Relaxed point defects in Al2BiP (I-42d)

Each is one defect in a periodic cell, named by the atoms that it adds and removes. Nearby atoms may have rearranged, and its site needn't be the most stable one. Unless it was free, the lattice is the bulk crystal's, which may come from another functional.

One interstitial Cd atom (Al24Bi12CdP12), relaxed in r2SCAN+rVV10:
49
Lattice="2.9507 -8.8521 -5.8252 2.9507 8.8521 -5.8252 8.8521 -2.9507 5.8252" pbc="T T T"
Bi 5.913 -2.984 -8.769
Al 4.444 -4.704 -7.265
Al 7.31 -1.138 -7.344
Al 4.397 1.198 -7.301
Bi 8.835 -2.809 -5.874
P 5.862 0.009 -5.866
P 5.879 -5.882 -5.817
Bi 2.987 -2.958 -5.812
Bi 2.952 8.837 -5.819
Cd 8.873 -5.887 -5.532
Al 4.699 -7.354 -4.386
Al 13.001 -4.457 -4.376
Al 4.718 -1.444 -4.367
Al 7.057 1.488 -4.436
Al 4.717 4.398 -4.438
Al 7.034 -4.336 -4.302
Al 10.616 -1.444 -4.35
P 5.883 -8.849 -2.956
P 11.807 -2.953 -2.956
P 5.909 2.956 -3.014
Bi 2.943 -5.895 -2.917
P 5.868 -2.892 -2.874
Bi 2.944 0.001 -2.921
Bi 8.83 0.032 -2.939
Bi 8.839 -5.895 -2.659
Al 4.411 -4.137 -1.456
Al 1.469 -1.752 -1.468
Al 7.445 -1.787 -1.473
Al 4.442 1.764 -1.514
Al 10.333 1.763 -1.478
Al 7.389 4.15 -1.52
Al 10.323 -10.072 -1.432
Al 7.306 -7.745 -1.401
Al 10.425 -4.079 -1.4
P 8.863 -8.862 0.003
Bi 5.901 -5.896 -0.013
P 2.933 -2.953 -0.027
P 8.887 -2.95 0
Bi 5.914 -0.12 -0.02
Bi 11.77 -0.008 -0.036
P 8.89 2.91 -0.006
Al 10.04 -7.363 1.449
Al 7.685 -4.427 1.43
Al 4.109 -1.507 1.456
Al 10.048 -1.474 1.465
Al 7.72 1.392 1.54
P 8.852 -5.891 2.894
Bi 5.922 -2.945 2.887
P 8.888 -0.054 2.974

One interstitial Cd atom (Al24Bi12CdP12, charge +1, atomic moments summing to 0.4 μB), relaxed in r2SCAN+rVV10:
49
Lattice="2.9507 -8.8521 -5.8252 2.9507 8.8521 -5.8252 8.8521 -2.9507 5.8252" pbc="T T T"
Bi 5.909 -3.004 -8.782
P 8.83 -0.017 -8.771
Al 7.316 -1.187 -7.354
Al 4.463 -4.717 -7.263
Al 4.43 1.182 -7.311
Bi 8.853 -2.862 -5.861
P 5.89 -0.016 -5.87
P 5.914 -5.909 -5.818
Bi 2.98 -2.978 -5.821
Bi 2.962 8.823 -5.832
Cd 8.907 -5.899 -5.593
Al 4.704 -7.377 -4.385
Al 13.01 -4.461 -4.388
Al 4.735 -1.478 -4.394
Al 10.649 -1.472 -4.362
Al 7.082 1.464 -4.436
Al 4.721 4.391 -4.433
Al 7.04 -4.363 -4.292
P 11.831 -2.966 -2.956
Bi 2.937 -0.06 -2.958
Bi 8.851 0.002 -2.962
P 5.917 2.936 -2.998
Bi 2.955 -5.901 -2.93
P 5.879 -2.906 -2.876
Bi 8.864 -5.917 -2.702
Al 4.393 1.713 -1.567
Al 7.46 4.179 -1.596
Al 4.419 -4.149 -1.464
Al 1.462 -1.783 -1.47
Al 7.452 -1.782 -1.486
Al 10.336 1.733 -1.491
Al 10.345 -10.072 -1.434
Al 7.314 -7.753 -1.419
Al 10.433 -4.091 -1.418
P 8.866 -8.874 -0.012
Bi 5.909 -5.906 -0.024
P 2.941 -2.966 -0.031
P 8.891 -2.962 -0.014
Bi 5.928 -0.098 -0.006
Bi 11.797 -0.025 -0.043
P 8.88 2.906 -0.021
Al 10.037 -7.383 1.448
Al 7.696 -4.448 1.413
Al 4.091 -1.498 1.44
Al 10.068 -1.489 1.443
Al 7.759 1.379 1.548
Bi 5.956 -2.907 2.83
P 8.846 -5.91 2.889
P 8.921 -0.073 2.971

One interstitial Cd atom (Al64Bi32CdP32, charge +2), relaxed in r2SCAN+rVV10:
129
Lattice="0 -11.8027 -11.6503 -11.8027 0 -11.6503 11.8027 0 -11.6503" pbc="T T T"
P -2.919 -11.797 -32.015
Bi 0.001 -8.851 -32.033
Al -1.446 -10.603 -30.557
P -5.893 -11.79 -29.079
Bi -2.949 -8.854 -29.116
Bi 2.954 -8.847 -29.114
P 0.001 -5.9 -29.1
Al 1.185 -10.31 -27.661
Al -1.178 -7.394 -27.665
Al -4.693 -10.315 -27.633
Bi -8.845 -11.798 -26.191
P -5.889 -8.85 -26.175
P 0.003 -8.851 -26.192
P 5.896 -8.847 -26.182
Bi 2.947 -5.895 -26.191
P 0.002 -2.953 -26.185
Al 4.354 -10.016 -24.797
Al -4.351 -7.68 -24.786
Al -1.468 -4.169 -24.756
Al -7.372 -10.043 -24.728
Al -1.471 -10.04 -24.741
Al 1.477 -7.66 -24.745
Bi 0.002 -11.793 -23.271
Bi 5.889 -11.732 -23.277
P -8.846 -8.858 -23.268
P -2.937 -8.852 -23.272
P 2.945 -8.846 -23.276
P 8.853 -8.839 -23.271
Bi -5.875 -5.961 -23.261
Bi 0.005 -5.904 -23.278
P -2.94 -2.975 -23.271
P 2.948 -2.948 -23.274
Bi 0.002 -0.004 -23.294
Al -10.044 -10.342 -21.827
Al -4.132 -10.342 -21.838
Al 1.749 -10.308 -21.823
Al 7.708 -10.309 -21.791
Al -7.699 -7.39 -21.787
Al -1.731 -7.395 -21.823
Al 4.14 -7.357 -21.84
Al 1.77 -4.431 -21.827
Al -1.746 -1.466 -21.825
Al -4.025 -4.53 -21.719
P -2.946 -11.797 -20.367
Bi -5.889 -8.85 -20.386
Bi 5.897 -8.849 -20.387
P -8.875 -5.904 -20.36
P 2.955 -5.902 -20.369
P 8.86 -5.893 -20.368
Bi 0.005 -2.951 -20.375
Bi 5.903 -2.948 -20.381
P 2.946 -0.002 -20.37
P 2.908 -11.734 -20.293
Bi 0.009 -8.85 -20.343
P -2.882 -5.969 -20.285
Bi -5.893 -2.953 -20.179
Al -7.384 -10.604 -18.934
Al -1.469 -10.622 -18.911
Al 4.455 -10.583 -18.882
Al -10.35 -7.101 -18.906
Al -4.441 -7.114 -18.884
Al 1.481 -7.074 -18.908
Al 7.387 -7.095 -18.932
Al -1.432 -4.699 -18.878
Al 4.442 -4.717 -18.93
Al 1.466 -1.18 -18.919
Al -7.442 -4.784 -18.847
Al -4.35 -1.113 -18.846
P -5.907 -11.787 -17.478
P 5.911 -5.911 -17.475
Bi 2.954 -2.955 -17.485
P -0.004 -11.797 -17.435
Bi -2.935 -8.856 -17.45
Bi 2.95 -8.84 -17.448
P -5.898 -5.908 -17.432
P 0.02 -5.898 -17.427
Bi -2.941 -2.954 -17.433
Bi -8.85 -2.938 -17.437
P 0.005 0 -17.448
Al -4.756 -10.286 -16.037
Al 1.196 -10.32 -15.989
Al -7.102 -7.381 -15.989
Al -1.185 -7.376 -15.988
Al 4.762 -7.406 -16.027
Al -10.617 -4.427 -15.996
Al -4.717 -4.418 -15.981
Al 1.189 -4.386 -16.006
Al 7.098 -4.426 -16.046
Al -7.075 -1.477 -15.981
Al -1.175 -1.47 -15.988
Al 4.709 -1.47 -16.048
Bi -2.893 -11.701 -14.64
Bi 2.917 -5.984 -14.618
Bi 8.859 -5.892 -14.585
P 5.906 -2.945 -14.586
Bi 2.945 -0.012 -14.58
P 0.007 -8.846 -14.532
Bi -2.95 -5.9 -14.54
P -5.898 -2.948 -14.526
P 0.008 -2.944 -14.526
Bi -2.941 -0.003 -14.535
Al 7.504 -1.69 -13.255
Al 4.318 -4.189 -13.224
Al -1.459 -10.011 -13.06
Al -4.424 -7.654 -13.082
Al 1.47 -7.68 -13.056
Al -7.385 -4.132 -13.082
Al -1.481 -4.131 -13.086
Al -10.313 -1.766 -13.091
Al -4.412 -1.766 -13.08
Al 1.474 -1.732 -13.09
Bi -5.898 -5.891 -11.635
Bi 0.006 -5.889 -11.636
P -2.942 -2.948 -11.62
P 2.952 -2.921 -11.611
Bi -5.898 -0.005 -11.632
Cd 5.946 -2.938 -11.413
Al -1.755 -7.357 -10.174
Al -4.133 -4.428 -10.177
Al 1.754 -4.428 -10.167
Al -7.666 -1.469 -10.178
Al -1.762 -1.467 -10.172
Al 4.054 -1.377 -10.075
Bi 0.001 -2.944 -8.718
Al -1.461 -4.718 -7.266
Al -4.437 -1.179 -7.281
Al 1.45 -1.193 -7.236
Bi -2.949 -2.94 -5.834
Al -1.172 -1.51 -4.369
